Relaxed structures: Fe(110) on LaScO3(100) (orthorhombic perovskite structure)

The metal film is strained to fit the substrate, and the learned potential PET-MAD placed it. DFT then relaxed the substrate's upper half and the film's two nearest planes, with the rest of the film rigid.

The substrate's slab alone (8 La, 24 O and 8 Sc atoms), relaxed in r2SCAN+rVV10:
40
Lattice="0 5.6646 0 -8.0714 0 0 0 0 28.8328" pbc="T T F"
O -7.952 0.891 5.5
O -4.155 0.891 5.501
O -6.054 3.338 6.114
La -2.018 0.109 6.211
Sc -7.97 2.668 6.434
Sc -4.138 2.668 6.433
O -2.018 2.457 6.499
La -6.055 5.635 6.536
O -3.653 4.466 7.526
O -0.382 4.466 7.526
O -7.659 1.718 8.153
O -4.447 1.719 8.154
La -2.019 2.933 8.971
O -6.054 5.099 9.076
Sc -8.049 5.636 9.234
Sc -4.059 5.636 9.233
O -2.018 0.529 9.326
La -6.054 2.774 9.602
O -3.618 3.99 10.446
O -0.418 3.99 10.446
O -7.654 1.158 10.974
O -4.453 1.158 10.974
La -2.019 5.606 11.819
O -6.054 3.361 12.096
Sc -4.013 2.803 12.186
Sc -0.024 2.803 12.186
O -2.019 2.267 12.344
La -6.053 0.102 12.449
O -0.414 4.549 13.267
O -3.626 4.551 13.266
O -7.69 1.632 13.892
O -4.419 1.633 13.892
La -2.018 2.802 14.883
O -6.054 5.29 14.921
Sc -3.935 5.5 14.986
Sc -0.102 5.5 14.986
La -6.054 2.941 15.206
O -2.018 0.505 15.306
O -3.917 3.723 15.918
O -0.119 3.723 15.918

The strained film alone (32 Fe atoms), relaxed in r2SCAN+rVV10:
32
Lattice="0 5.6646 0 -8.0714 0 0 0 0 28.8328" pbc="T T F"
Fe -7.04 0.16 17.924
Fe -3.004 0.161 17.924
Fe -5.022 1.577 17.924
Fe -0.987 1.577 17.924
Fe -7.04 2.993 17.924
Fe -3.004 2.993 17.924
Fe -5.022 4.409 17.924
Fe -0.987 4.409 17.924
Fe -5.022 0.16 19.935
Fe -0.987 0.161 19.935
Fe -7.04 1.577 19.935
Fe -3.004 1.577 19.935
Fe -5.022 2.993 19.935
Fe -0.986 2.993 19.935
Fe -7.04 4.409 19.935
Fe -3.004 4.409 19.935
Fe -7.057 0.16 21.965
Fe -3.021 0.16 21.965
Fe -5.039 1.577 21.965
Fe -1.003 1.577 21.965
Fe -7.057 2.993 21.965
Fe -3.021 2.993 21.965
Fe -5.039 4.409 21.965
Fe -1.003 4.409 21.965
Fe -5.039 0.16 23.984
Fe -1.003 0.16 23.984
Fe -7.057 1.577 23.984
Fe -3.021 1.577 23.984
Fe -5.039 2.993 23.984
Fe -1.003 2.993 23.984
Fe -7.057 4.409 23.984
Fe -3.021 4.409 23.984
